Relaxed surfaces of Ca2GdO3 (P-3m1)

Miller indices refer to the conventional cell with roughly a = 3.4 Å, c = 8.4 Å. A slab's termination, or an adsorbate's site, needn't be the most stable one. Unless it was free, the lattice is the bulk crystal's, which may come from another functional.

A (10-12) slab (16 Ca, 8 Gd and 24 O atoms), relaxed in RPBE:
48
Lattice="6.9124 0 0 0 10.4632 0 0 0 22.7893" pbc="T T F"
Gd 3.447 0.019 7.723
Gd 6.903 0.019 7.723
Ca 3.453 3.559 7.714
Ca 6.909 3.559 7.714
Ca 3.45 6.952 7.667
Ca 6.906 6.952 7.667
O 1.719 1.688 7.81
O 5.175 1.688 7.81
O 1.723 5.228 7.753
O 5.179 5.228 7.753
O 1.724 8.802 7.787
O 5.181 8.802 7.787
O 3.446 6.967 10.049
O 6.902 6.967 10.049
O 3.452 0.077 10.088
O 6.908 0.077 10.088
O 3.454 3.521 10.141
O 6.91 3.521 10.141
Ca 1.726 5.273 10.139
Ca 5.182 5.273 10.139
Ca 1.726 1.823 10.189
Ca 5.182 1.823 10.189
Gd 1.719 8.709 10.224
Gd 5.175 8.709 10.224
O 1.731 1.818 12.648
O 5.187 1.818 12.648
Ca 0.002 3.516 12.6
Ca 3.458 3.516 12.6
Gd 0.009 7.094 12.566
Gd 3.465 7.094 12.566
Ca 0.002 0.066 12.65
Ca 3.458 0.066 12.65
O 1.732 5.262 12.702
O 5.188 5.262 12.702
O 1.738 8.836 12.74
O 5.195 8.836 12.74
O 0.005 0.111 15.036
O 3.461 0.111 15.036
O 0.009 3.651 14.979
O 3.465 3.651 14.979
O 0.004 7.001 15.002
O 3.46 7.001 15.002
Ca 1.731 1.78 15.075
Ca 5.188 1.78 15.075
Gd 1.738 5.32 15.067
Gd 5.194 5.32 15.067
Ca 1.734 8.85 15.122
Ca 5.19 8.85 15.122

A (10-12) slab with H added as an adsorbate (16 Ca, 8 Gd, 1 H and 24 O atoms, net moment 0.2 μB), relaxed in RPBE with the first 24 atoms held:
49
Lattice="6.9124 0 0 0 10.4632 0 0 0 22.7893" pbc="T T F"
Ca 3.45 6.952 6.417
Ca 6.906 6.952 6.417
Gd 3.447 0.019 6.473
Gd 6.903 0.019 6.473
Ca 3.453 3.559 6.464
Ca 6.909 3.559 6.464
O 1.723 5.228 6.503
O 5.179 5.228 6.503
O 1.724 8.802 6.537
O 5.181 8.802 6.537
O 1.719 1.688 6.56
O 5.175 1.688 6.56
O 3.452 0.077 8.838
O 6.908 0.077 8.838
O 3.446 6.967 8.799
O 6.902 6.967 8.799
Ca 1.726 1.823 8.939
Ca 5.182 1.823 8.939
O 3.454 3.521 8.891
O 6.91 3.521 8.891
Ca 1.726 5.273 8.889
Ca 5.182 5.273 8.889
Gd 1.719 8.709 8.974
Gd 5.175 8.709 8.974
Ca 0.001 3.524 11.343
Gd 0.006 7.075 11.315
Gd 3.463 7.065 11.345
Ca -0.001 0.063 11.371
Ca 3.455 0.068 11.377
O 1.743 1.814 11.384
O 5.17 1.814 11.383
Ca 3.458 3.543 11.388
O 1.726 5.272 11.485
O 5.192 5.274 11.485
O 1.745 8.825 11.471
O 5.183 8.826 11.469
O 6.912 3.516 13.633
O 6.908 7.115 13.637
O 0.001 0.095 13.766
O 3.457 0.1 13.773
Ca 1.713 1.775 13.777
Ca 5.197 1.777 13.777
O 3.459 3.659 13.824
O 3.456 6.976 13.827
Ca 1.724 8.855 13.821
Ca 5.19 8.856 13.821
Gd 1.68 5.304 13.94
Gd 5.279 5.306 13.944
H 0.03 5.324 15.607

A (10-12) slab with H added as an adsorbate (16 Ca, 8 Gd, 1 H and 24 O atoms, net moment 0.3 μB), relaxed in RPBE with the first 24 atoms held:
49
Lattice="6.9124 0 0 0 10.4632 0 0 0 22.7893" pbc="T T F"
Ca 3.45 6.952 6.417
Ca 6.906 6.952 6.417
Gd 3.447 0.019 6.473
Gd 6.903 0.019 6.473
Ca 3.453 3.559 6.464
Ca 6.909 3.559 6.464
O 1.723 5.228 6.503
O 5.179 5.228 6.503
O 1.724 8.802 6.537
O 5.181 8.802 6.537
O 1.719 1.688 6.56
O 5.175 1.688 6.56
O 3.452 0.077 8.838
O 6.908 0.077 8.838
O 3.446 6.967 8.799
O 6.902 6.967 8.799
Ca 1.726 1.823 8.939
Ca 5.182 1.823 8.939
O 3.454 3.521 8.891
O 6.91 3.521 8.891
Ca 1.726 5.273 8.889
Ca 5.182 5.273 8.889
Gd 1.719 8.709 8.974
Gd 5.175 8.709 8.974
Ca 0.025 3.536 11.35
Ca 3.435 3.536 11.35
Gd 0.023 7.076 11.311
Gd 3.449 7.077 11.313
Ca 0.002 0.062 11.381
Ca 3.457 0.061 11.382
O 1.73 1.821 11.407
O 5.186 1.818 11.396
O 1.731 5.279 11.364
O 5.187 5.256 11.464
O 1.737 8.828 11.494
O 5.194 8.834 11.488
O 3.478 3.639 13.734
O 6.904 3.636 13.734
O 0.008 0.105 13.791
O 3.456 0.105 13.791
Ca 1.73 1.786 13.801
Ca 5.187 1.786 13.774
Gd 5.196 5.313 13.772
O 0 7.003 13.76
O 3.463 7.001 13.763
Ca 1.733 8.85 13.841
Ca 5.189 8.849 13.821
Gd 1.739 5.32 14.019
H 1.729 5.294 16.151

A (10-12) slab with H added as an adsorbate (16 Ca, 8 Gd, 1 H and 24 O atoms, net moment 0.2 μB), relaxed in RPBE with the first 24 atoms held:
49
Lattice="6.9124 0 0 0 10.4632 0 0 0 22.7893" pbc="T T F"
Ca 3.45 6.952 6.417
Ca 6.906 6.952 6.417
Gd 3.447 0.019 6.473
Gd 6.903 0.019 6.473
Ca 3.453 3.559 6.464
Ca 6.909 3.559 6.464
O 1.723 5.228 6.503
O 5.179 5.228 6.503
O 1.724 8.802 6.537
O 5.181 8.802 6.537
O 1.719 1.688 6.56
O 5.175 1.688 6.56
O 3.452 0.077 8.838
O 6.908 0.077 8.838
O 3.446 6.967 8.799
O 6.902 6.967 8.799
Ca 1.726 1.823 8.939
Ca 5.182 1.823 8.939
O 3.454 3.521 8.891
O 6.91 3.521 8.891
Ca 1.726 5.273 8.889
Ca 5.182 5.273 8.889
Gd 1.719 8.709 8.974
Gd 5.175 8.709 8.974
Gd 3.481 7.088 11.294
Gd 6.897 7.088 11.296
Ca 3.468 0.048 11.411
Ca 6.902 0.048 11.41
O 1.729 1.817 11.422
O 5.185 1.816 11.425
Ca 3.48 3.519 11.369
Ca 6.891 3.52 11.369
O 1.729 5.242 11.448
O 5.186 5.273 11.43
O 1.734 8.834 11.476
O 5.192 8.813 11.49
O 0.106 6.976 13.64
O 3.353 6.976 13.642
O 0.005 0.091 13.813
O 3.456 0.09 13.813
Ca 1.729 1.748 13.815
Ca 5.186 1.768 13.828
O 3.47 3.655 13.793
O 6.91 3.654 13.792
Gd 1.736 5.28 13.75
Ca 1.73 8.825 13.82
Gd 5.193 5.425 13.955
Ca 5.186 8.761 14.009
H 5.19 6.945 15.65

A (10-12) slab with OH added as an adsorbate (16 Ca, 8 Gd, 1 H and 25 O atoms, net moment 13.4 μB), relaxed in RPBE with the first 24 atoms held:
50
Lattice="6.9124 0 0 0 10.4632 0 0 0 22.7893" pbc="T T F"
Ca 3.45 6.952 6.417
Ca 6.906 6.952 6.417
Gd 3.447 0.019 6.473
Gd 6.903 0.019 6.473
Ca 3.453 3.559 6.464
Ca 6.909 3.559 6.464
O 1.723 5.228 6.503
O 5.179 5.228 6.503
O 1.724 8.802 6.537
O 5.181 8.802 6.537
O 1.719 1.688 6.56
O 5.175 1.688 6.56
O 3.452 0.077 8.838
O 6.908 0.077 8.838
O 3.446 6.967 8.799
O 6.902 6.967 8.799
Ca 1.726 1.823 8.939
Ca 5.182 1.823 8.939
O 3.454 3.521 8.891
O 6.91 3.521 8.891
Ca 1.726 5.273 8.889
Ca 5.182 5.273 8.889
Gd 1.719 8.709 8.974
Gd 5.175 8.709 8.974
Gd 6.905 7.063 11.32
Ca 3.45 0.077 11.388
Ca 6.906 0.067 11.377
O 1.739 1.809 11.386
O 5.167 1.808 11.385
Ca 3.454 3.543 11.402
Ca 6.91 3.521 11.356
Gd 3.45 7.056 11.355
O 1.72 5.278 11.482
O 5.185 5.279 11.482
O 1.734 8.813 11.46
O 5.166 8.813 11.461
O 6.908 3.514 13.64
O 6.906 7.122 13.614
O 3.449 0.09 13.759
O 6.906 0.082 13.751
Ca 1.711 1.763 13.807
Ca 5.192 1.766 13.805
O 3.453 3.67 13.819
O 3.453 6.975 13.808
Ca 1.714 8.854 13.836
Ca 5.183 8.856 13.836
Gd 1.66 5.3 13.993
Gd 5.258 5.3 13.997
O 0.009 5.442 15.75
H 0.013 4.733 16.414

A (10-12) slab with OH added as an adsorbate (16 Ca, 8 Gd, 1 H and 25 O atoms, net moment 0.3 μB), relaxed in RPBE with the first 24 atoms held:
50
Lattice="6.9124 0 0 0 10.4632 0 0 0 22.7893" pbc="T T F"
Ca 3.45 6.952 6.417
Ca 6.906 6.952 6.417
Gd 3.447 0.019 6.473
Gd 6.903 0.019 6.473
Ca 3.453 3.559 6.464
Ca 6.909 3.559 6.464
O 1.723 5.228 6.503
O 5.179 5.228 6.503
O 1.724 8.802 6.537
O 5.181 8.802 6.537
O 1.719 1.688 6.56
O 5.175 1.688 6.56
O 3.452 0.077 8.838
O 6.908 0.077 8.838
O 3.446 6.967 8.799
O 6.902 6.967 8.799
Ca 1.726 1.823 8.939
Ca 5.182 1.823 8.939
O 3.454 3.521 8.891
O 6.91 3.521 8.891
Ca 1.726 5.273 8.889
Ca 5.182 5.273 8.889
Gd 1.719 8.709 8.974
Gd 5.175 8.709 8.974
Gd 3.479 7.076 11.314
Gd 6.903 7.077 11.316
Ca 0.001 0.063 11.381
Ca 3.458 0.063 11.381
O 1.729 1.817 11.394
O 5.186 1.82 11.405
Ca 3.483 3.535 11.358
Ca 6.889 3.535 11.358
O 5.185 5.285 11.381
O 1.73 5.258 11.469
O 1.737 8.826 11.482
O 5.193 8.823 11.491
O 0.029 3.633 13.736
O 3.439 3.63 13.737
O 0.019 7.008 13.742
O 3.447 7.008 13.738
O 3.465 0.102 13.78
O 6.911 0.102 13.78
Ca 1.731 1.784 13.783
Ca 5.187 1.772 13.804
Gd 1.739 5.313 13.775
Ca 5.189 8.839 13.846
Ca 1.732 8.852 13.829
Gd 5.194 5.301 14.098
O 5.186 5.338 16.217
H 5.166 5.385 17.18

A (10-12) slab with OH added as an adsorbate (16 Ca, 8 Gd, 1 H and 25 O atoms, net moment 0.6 μB), relaxed in RPBE with the first 24 atoms held:
50
Lattice="6.9124 0 0 0 10.4632 0 0 0 22.7893" pbc="T T F"
Ca 3.45 6.952 6.417
Ca 6.906 6.952 6.417
Gd 3.447 0.019 6.473
Gd 6.903 0.019 6.473
Ca 3.453 3.559 6.464
Ca 6.909 3.559 6.464
O 1.723 5.228 6.503
O 5.179 5.228 6.503
O 1.724 8.802 6.537
O 5.181 8.802 6.537
O 1.719 1.688 6.56
O 5.175 1.688 6.56
O 3.452 0.077 8.838
O 6.908 0.077 8.838
O 3.446 6.967 8.799
O 6.902 6.967 8.799
Ca 1.726 1.823 8.939
Ca 5.182 1.823 8.939
O 3.454 3.521 8.891
O 6.91 3.521 8.891
Ca 1.726 5.273 8.889
Ca 5.182 5.273 8.889
Gd 1.719 8.709 8.974
Gd 5.175 8.709 8.974
Gd 0.024 7.078 11.301
Gd 3.435 7.078 11.297
Ca 0.012 0.052 11.424
Ca 3.446 0.054 11.423
O 1.73 1.814 11.425
O 5.185 1.81 11.427
Ca 0.026 3.519 11.376
Ca 3.431 3.519 11.378
O 1.728 5.289 11.414
O 5.183 5.246 11.451
O 1.735 8.799 11.485
O 5.192 8.822 11.48
O 3.566 6.957 13.606
O 6.792 6.951 13.632
O 0.007 0.078 13.818
O 3.46 0.079 13.814
O 0.019 3.658 13.772
O 3.444 3.655 13.779
Gd 5.19 5.251 13.775
Ca 5.187 8.807 13.837
Ca 5.188 1.737 13.85
Ca 1.73 1.795 13.857
Gd 1.739 5.451 14.052
Ca 1.745 8.8 14.062
O 1.866 7.05 15.751
H 1.267 7.021 16.513

A (10-12) slab (24 Ca, 12 Gd and 36 O atoms), relaxed in r2SCAN:
72
Lattice="6.7844 0 0 0 10.2717 0 0 0 27.4791" pbc="T T F"
Ca 1.702 5.179 7.63
Ca 5.094 5.179 7.63
Gd 1.693 8.643 7.572
Gd 5.085 8.643 7.572
Ca 1.699 1.833 7.689
Ca 5.091 1.833 7.689
O 0.005 3.5 7.753
O 3.397 3.5 7.753
O 0 10.25 7.806
O 3.392 10.25 7.806
O 0.002 7.008 7.913
O 3.394 7.008 7.913
O 1.697 1.784 10.047
O 5.089 1.784 10.047
O 1.706 5.217 10.044
O 5.098 5.217 10.044
Ca 0 0.114 10.136
Ca 3.392 0.114 10.136
Ca 0.002 3.5 10.089
Ca 3.394 3.5 10.089
O 1.694 8.63 10.082
O 5.086 8.63 10.082
Gd 0.008 6.906 10.209
Gd 3.4 6.906 10.209
O 3.391 0.114 12.515
O 6.783 0.114 12.515
Ca 1.696 1.831 12.502
Ca 5.088 1.831 12.502
O 3.384 3.475 12.452
O 6.776 3.475 12.452
Gd 1.681 5.234 12.592
Gd 5.073 5.234 12.592
O 3.382 7.045 12.588
O 6.774 7.045 12.588
Ca 1.695 8.715 12.578
Ca 5.087 8.715 12.578
Ca 0.001 0.155 14.901
Ca 3.393 0.155 14.901
O 1.707 1.825 14.891
O 5.099 1.825 14.891
Gd 0.016 3.636 14.887
Gd 3.408 3.636 14.887
O 1.704 5.395 15.027
O 5.097 5.395 15.027
Ca 0.001 7.039 14.978
Ca 3.393 7.039 14.978
O 1.697 8.756 14.964
O 5.09 8.756 14.964
Gd 1.689 1.964 17.27
Gd 5.081 1.964 17.27
Ca 1.696 8.756 17.343
Ca 5.088 8.756 17.343
O 0.002 0.24 17.397
O 3.394 0.24 17.397
O 3.382 3.653 17.435
O 6.775 3.653 17.435
Ca 1.695 5.369 17.39
Ca 5.087 5.369 17.39
O 3.391 7.086 17.432
O 6.784 7.086 17.432
O 1.694 1.862 19.566
O 5.087 1.862 19.566
O 1.691 5.37 19.726
O 5.083 5.37 19.726
O 1.696 8.892 19.673
O 5.088 8.892 19.673
Ca 3.386 3.691 19.849
Ca 6.779 3.691 19.849
Ca 3.389 7.037 19.79
Ca 6.781 7.037 19.79
Gd 0.003 0.227 19.907
Gd 3.396 0.227 19.907

A (10-11) slab (32 Ca, 16 Gd and 48 O atoms, net moment 1.4 μB), relaxed in r2SCAN:
96
Lattice="6.7844 0 0 0 17.8693 0 0 0 27.3989" pbc="T T F"
Ca 3.389 13.956 7.131
Ca 6.774 13.956 7.126
O 1.689 12.711 8.167
O 5.08 12.734 8.193
Ca 3.386 11.112 8.592
Ca 6.773 11.137 8.625
Gd 1.694 16.837 9.158
Gd 5.087 16.832 9.162
O 3.392 0.25 9.293
O 6.781 0.25 9.291
O 1.669 9.549 9.273
O 5.085 9.552 9.279
Gd 3.376 7.922 9.551
Gd 6.768 7.958 9.631
O 1.684 6.401 10.056
O 5.074 6.397 10.056
O 3.388 15.231 10.142
O 6.779 15.232 10.143
Ca 1.694 13.544 10.331
Ca 5.081 13.544 10.348
Ca 3.379 4.647 10.421
Ca 6.77 4.652 10.43
O 3.385 11.965 10.927
O 6.781 11.967 10.925
O 1.685 3.113 10.953
O 5.078 3.112 10.951
Ca 3.385 1.48 11.157
Ca 6.777 1.481 11.155
Ca 1.701 10.353 11.454
Ca 5.073 10.353 11.456
O 3.383 8.704 11.815
O 6.775 8.698 11.802
O 1.695 17.53 11.876
O 5.088 17.53 11.87
Gd 0.001 15.998 12.243
Gd 3.391 15.999 12.244
Gd 1.678 6.987 12.42
Gd 5.055 6.989 12.418
O 3.368 5.264 12.66
O 6.761 5.265 12.662
O 1.697 14.371 12.82
O 5.088 14.37 12.821
Ca 1.689 3.692 13.178
Ca 5.081 3.693 13.178
Ca 0.001 12.603 13.256
Ca 3.391 12.605 13.26
O 3.389 2.022 13.673
O 6.782 2.023 13.674
O 1.698 11.061 13.725
O 5.092 11.063 13.725
Ca 1.695 0.481 14.143
Ca 5.089 0.479 14.139
Ca 0.007 9.392 14.221
Ca 3.399 9.392 14.22
O 3.393 16.584 14.578
O 6.783 16.583 14.579
O 1.72 7.819 14.737
O 5.112 7.821 14.739
Gd 0.018 6.098 14.978
Gd 3.425 6.096 14.981
Gd 1.695 14.956 15.156
Gd 5.089 14.955 15.155
O 0.001 13.424 15.523
O 3.393 13.424 15.529
O 1.705 4.387 15.597
O 5.097 4.38 15.584
Ca 3.407 2.731 15.942
Ca 6.779 2.731 15.945
Ca 1.703 11.604 16.244
Ca 5.095 11.604 16.242
O 0.011 9.971 16.446
O 3.402 9.972 16.448
O 1.7 1.117 16.474
O 5.095 1.12 16.472
Ca 1.71 8.432 16.969
Ca 5.101 8.437 16.978
Ca 0.002 17.41 17.068
Ca 3.399 17.409 17.051
O 0.013 6.684 17.343
O 3.407 6.687 17.343
O 1.702 15.722 17.256
O 5.093 15.722 17.256
Gd 1.713 5.126 17.768
Gd 5.104 5.162 17.848
O 0.027 3.535 18.126
O 3.395 3.532 18.12
O 1.7 12.834 18.108
O 5.088 12.835 18.106
Gd 0.002 14.116 18.241
Gd 3.394 14.122 18.237
Ca 1.708 1.948 18.774
Ca 5.094 1.972 18.807
O 3.401 0.35 19.206
O 0.007 0.373 19.232
Ca 1.706 16.997 20.273
Ca 5.091 16.997 20.268

A (10-14) slab (32 Ca, 16 Gd and 48 O atoms), relaxed in r2SCAN with the first 44 atoms held:
96
Lattice="6.7844 0 0 0 14.4341 0 0 0 30.2443" pbc="T T F"
Ca 0 6.438 12.207
Ca 3.392 6.438 12.207
O 3.384 13.696 12.273
O 6.776 13.696 12.273
Ca 1.696 0.87 12.831
Ca 5.088 0.87 12.831
O 1.704 8.046 12.764
O 5.096 8.046 12.764
O 0 2.466 13.376
O 3.392 2.466 13.376
Gd 0.012 9.683 13.376
Gd 3.404 9.683 13.376
Ca 1.696 4.063 13.92
Ca 5.088 4.063 13.92
O 1.704 11.32 13.987
O 5.096 11.32 13.987
O 3.384 5.67 14.478
O 6.776 5.67 14.478
Ca 0 12.928 14.544
Ca 3.392 12.928 14.544
O 1.696 0.091 15.089
O 5.088 0.091 15.089
Gd 1.684 7.308 15.089
Gd 5.076 7.308 15.089
Ca 0 1.687 15.634
Ca 3.392 1.687 15.634
O 3.384 8.945 15.7
O 6.776 8.945 15.7
O 1.704 3.295 16.192
O 5.096 3.295 16.192
Ca 1.696 10.553 16.258
Ca 5.088 10.553 16.258
Gd 0.012 4.932 16.803
Gd 3.404 4.932 16.803
O 0 12.149 16.803
O 3.392 12.149 16.803
Ca 1.696 13.746 17.347
Ca 5.088 13.746 17.347
O 1.704 6.57 17.414
O 5.096 6.57 17.414
O 3.384 0.919 17.905
O 6.776 0.919 17.905
Ca 0 8.177 17.971
Ca 3.392 8.177 17.971
Ca 0.003 8.39 7.661
Ca 3.395 8.39 7.661
O 1.694 9.807 8.33
O 5.087 9.807 8.33
Ca 3.384 11.405 8.761
Ca 6.777 11.405 8.761
Ca 1.703 5.75 9.321
Ca 5.095 5.75 9.321
O 1.691 12.941 9.633
O 5.083 12.941 9.633
Gd 3.386 0.117 9.84
Gd 6.779 0.117 9.84
O 3.386 7.32 9.86
O 6.778 7.32 9.86
Ca 1.692 8.912 10.512
Ca 5.084 8.912 10.512
O 1.691 1.511 10.609
O 5.083 1.511 10.609
O 3.376 10.524 11.021
O 6.769 10.524 11.021
Ca 3.389 3.227 11.077
Ca 6.781 3.227 11.077
O 1.691 4.837 11.593
O 5.083 4.837 11.593
Gd 1.68 12.043 11.748
Gd 5.072 12.043 11.748
O 1.697 9.73 18.536
O 5.089 9.73 18.536
Gd 1.7 2.51 18.614
Gd 5.092 2.51 18.614
O 0.004 4.141 18.992
O 3.396 4.141 18.992
Ca 0 11.315 19.1
Ca 3.393 11.315 19.1
O 1.696 12.945 19.596
O 5.088 12.945 19.596
Ca 1.7 5.764 19.665
Ca 5.092 5.764 19.665
O 0.004 7.29 20.133
O 3.396 7.29 20.133
O 1.695 1.397 20.453
O 5.087 1.397 20.453
Gd 3.391 14.418 20.493
Gd 6.783 14.418 20.493
Ca 1.698 8.807 20.799
Ca 5.09 8.807 20.799
O 0.001 10.425 21.254
O 3.393 10.425 21.254
Gd 1.696 11.743 22.313
Gd 5.089 11.743 22.313
O 0 13.129 22.27
O 3.392 13.129 22.27

A (10-14) slab (32 Ca, 16 Gd and 48 O atoms), relaxed in r2SCAN:
96
Lattice="6.7844 0 0 0 14.4341 0 0 0 28.5969" pbc="T T F"
Ca 3.362 3.512 7.719
Ca 6.754 3.512 7.719
Gd 1.674 12.275 8.021
Gd 5.066 12.275 8.021
O 3.369 10.887 8.084
O 6.761 10.887 8.084
O 1.662 4.968 8.364
O 5.054 4.968 8.364
Ca 3.358 6.513 8.895
Ca 6.75 6.513 8.895
O 3.372 13.657 8.981
O 6.764 13.657 8.981
Ca 1.675 0.876 9.382
Ca 5.067 0.876 9.382
O 1.661 8.1 9.577
O 5.053 8.1 9.577
O 3.366 2.503 9.888
O 6.759 2.503 9.888
Gd 3.363 9.706 9.935
Gd 6.755 9.706 9.935
Ca 1.668 4.094 10.565
Ca 5.06 4.094 10.565
O 1.675 11.224 10.619
O 5.067 11.224 10.619
O 3.342 5.694 11.055
O 6.734 5.694 11.055
Ca 3.377 12.922 11.159
Ca 6.769 12.922 11.159
O 1.68 0.088 11.655
O 5.072 0.088 11.655
Gd 1.661 7.24 11.84
Gd 5.053 7.24 11.84
Ca 3.377 1.698 12.222
Ca 6.769 1.698 12.222
O 3.387 8.962 12.303
O 6.779 8.962 12.303
O 1.685 3.276 12.804
O 5.077 3.276 12.804
Ca 1.689 10.541 12.91
Ca 5.081 10.541 12.91
Gd 0.009 4.952 13.449
Gd 3.402 4.952 13.449
O 3.384 12.142 13.429
O 6.777 12.142 13.429
Ca 1.691 13.767 13.952
Ca 5.084 13.767 13.952
O 1.717 6.572 14.173
O 5.109 6.572 14.173
O 3.371 0.917 14.424
O 6.763 0.917 14.424
Ca 0.005 8.156 14.645
Ca 3.397 8.156 14.645
Gd 1.687 2.537 15.148
Gd 5.079 2.537 15.148
O 1.704 9.781 15.168
O 5.096 9.781 15.168
Ca 0.007 11.382 15.686
Ca 3.399 11.382 15.686
O 0.011 4.213 15.793
O 3.403 4.213 15.793
O 1.701 12.961 16.294
O 5.094 12.961 16.294
Ca 1.711 5.791 16.375
Ca 5.104 5.791 16.375
Gd 0.035 0.249 16.757
Gd 3.427 0.249 16.757
O 0.016 7.401 16.942
O 3.409 7.401 16.942
Ca 1.711 9.001 17.438
Ca 5.104 9.001 17.438
O 1.746 1.795 17.542
O 5.138 1.795 17.542
Ca 0.028 3.395 18.032
Ca 3.42 3.395 18.032
O 0.021 10.699 17.978
O 3.413 10.699 17.978
O 1.722 4.986 18.709
O 5.114 4.986 18.709
Gd 1.726 12.217 18.662
Gd 5.118 12.217 18.662
O 0.035 13.823 19.02
O 3.427 13.823 19.02
Ca 0.021 6.613 19.214
Ca 3.413 6.613 19.214
O 1.717 8.266 19.615
O 5.109 8.266 19.615
Ca 1.73 0.976 19.702
Ca 5.122 0.976 19.702
O 0.034 2.521 20.233
O 3.427 2.521 20.233
O 1.719 11.036 20.513
O 5.111 11.036 20.513
Gd 0.022 9.648 20.576
Gd 3.414 9.648 20.576
Ca 1.726 3.977 20.878
Ca 5.119 3.977 20.878

A (11-22) slab (32 Ca, 16 Gd and 48 O atoms), relaxed in r2SCAN:
96
Lattice="5.858 0 0 -0.0196 18.2004 0 0 0 27.4656" pbc="T T F"
Ca 4.194 6.441 7.631
Ca 4.184 15.541 7.631
O 1.265 1.866 8.018
O 1.255 10.966 8.018
Gd 3.023 0.723 8.123
Gd 3.013 9.823 8.123
Ca 1.775 4.001 8.477
O 0.003 5.332 8.46
Ca 1.766 13.101 8.478
O -0.007 14.432 8.46
O 4.854 8.453 8.867
O 4.845 17.553 8.867
Ca 1.015 7.094 9.264
Ca 1.005 16.195 9.264
O 3.927 2.377 9.404
O 3.917 11.477 9.404
Gd 0.049 1.251 9.717
O 2.945 5.805 9.733
Gd 0.039 10.351 9.718
O 2.935 14.905 9.733
O 2.032 0.011 10.222
Ca 4.839 4.495 10.237
O 2.022 9.111 10.222
Ca 4.83 13.595 10.237
O 0.963 3.177 10.811
Ca 3.92 7.686 10.837
O 0.953 12.277 10.812
Ca 3.91 16.786 10.837
Gd 2.929 1.914 11.439
O 0.015 6.473 11.389
Gd 2.92 11.014 11.439
O 0.006 15.574 11.389
Ca 1.93 5.147 11.836
Ca 1.92 14.247 11.836
O 4.903 0.573 11.881
O 4.893 9.673 11.881
O 3.901 3.882 12.361
O 3.891 12.982 12.361
Ca 0.967 8.343 12.457
Ca 0.957 17.443 12.457
O 2.918 7.076 12.931
O 2.909 16.177 12.931
Gd 0.016 2.543 12.99
Gd 0.006 11.643 12.99
Ca 4.868 5.796 13.438
Ca 4.858 14.896 13.438
O 1.961 1.129 13.483
O 1.951 10.23 13.483
O 0.968 4.561 13.982
Ca 3.909 8.994 14.028
O 0.959 13.661 13.982
Ca 3.899 18.095 14.028
Gd 2.913 3.147 14.476
O 0.001 7.714 14.535
Gd 2.904 12.247 14.476
O -0.009 16.814 14.535
Ca 1.952 6.448 15.009
Ca 1.943 15.548 15.009
O 4.886 1.808 15.105
O 4.876 10.908 15.105
Ca 0.999 0.543 15.63
O 3.884 5.117 15.584
Ca 0.99 9.644 15.63
O 3.875 14.217 15.584
Gd 0 3.776 16.026
Gd -0.01 12.876 16.026
O 2.904 8.317 16.077
O 2.894 17.417 16.077
Ca 4.857 7.104 16.628
Ca 4.847 16.205 16.628
O 1.966 2.513 16.654
O 1.956 11.613 16.654
Ca 3.948 1.195 17.229
O 0.897 5.68 17.243
Ca 3.938 10.295 17.229
O 0.887 14.78 17.243
Gd 2.88 4.439 17.748
O 5.832 8.985 17.732
Gd 2.87 13.539 17.748
O 5.822 18.086 17.732
O 4.86 3.313 18.061
O 4.85 12.413 18.061
Ca 1.905 7.696 18.202
Ca 1.895 16.796 18.202
O 3.923 6.337 18.598
O 3.913 15.437 18.598
O 2.926 0.358 19.005
Ca 1.154 1.689 18.988
O 2.916 9.458 19.005
Ca 1.144 10.789 18.988
Gd 5.764 4.967 19.343
Gd 5.755 14.068 19.343
O 1.664 3.824 19.448
O 1.654 12.924 19.448
Ca 4.583 8.35 19.835
Ca 4.573 17.45 19.835

A (0001) slab (16 Ca, 8 Gd and 24 O atoms), relaxed in r2SCAN with the first 16 atoms held:
48
Lattice="5.858 0 0 0 6.7844 0 0 0 30.8758" pbc="T T F"
Gd 0 0.012 13.288
Gd 2.929 1.684 13.288
Gd 0 3.404 13.288
Gd 2.929 5.076 13.288
O 4.888 1.704 14.742
O 1.959 3.384 14.742
O 4.888 5.096 14.742
O 1.959 6.776 14.742
Ca 3.91 0 16.134
Ca 0.981 1.696 16.134
Ca 3.91 3.392 16.134
Ca 0.981 5.088 16.134
O 0.005 0 17.51
O 2.934 1.696 17.51
O 0.005 3.392 17.51
O 2.934 5.088 17.51
Ca 3.915 0.001 7.671
Ca 0.986 1.695 7.671
Ca 3.915 3.393 7.671
Ca 0.986 5.087 7.671
O 2.924 1.698 9.064
O 5.853 3.39 9.064
O 2.924 5.09 9.064
O 5.853 6.783 9.064
Ca 1.95 0 10.447
Ca 4.879 1.696 10.447
Ca 1.95 3.392 10.447
Ca 4.879 5.088 10.447
O 0.971 1.703 11.836
O 3.9 3.385 11.836
O 0.971 5.095 11.836
O 3.9 6.777 11.836
Ca 1.958 0 18.898
Ca 4.887 1.696 18.898
Ca 1.958 3.392 18.898
Ca 4.887 5.088 18.898
O 3.91 -0.001 20.267
O 0.981 1.697 20.267
O 3.91 3.392 20.267
O 0.981 5.089 20.267
Gd 0.003 0.001 21.856
Gd 2.932 1.695 21.856
Gd 0.003 3.393 21.856
Gd 2.932 5.087 21.856
O 4.888 1.698 22.721
O 1.959 3.391 22.721
O 4.888 5.09 22.721
O 1.959 6.783 22.721
